Relaxed crystal structures

SrGeAs2 (I-42d), relaxed in r2SCAN+rVV10:
{"group": "I-42d", "cell": {"a": 7.2, "c": 8.119}, "sites": [["Sr", "4a", 0, 0, 0], ["Ge", "4b", 0, 0, 0.5], ["As", "8d", 0.3274, 0.25, 0.125]]}

SrAl2As2 (P63/mmc), relaxed in r2SCAN+rVV10:
{"group": "P6_3/mmc", "cell": {"a": 4.024, "c": 17.506}, "sites": [["Sr", "2a", 0, 0, 0], ["Al", "4f", "2/3", "1/3", 0.1765], ["As", "4f", "1/3", "2/3", 0.1189]]}
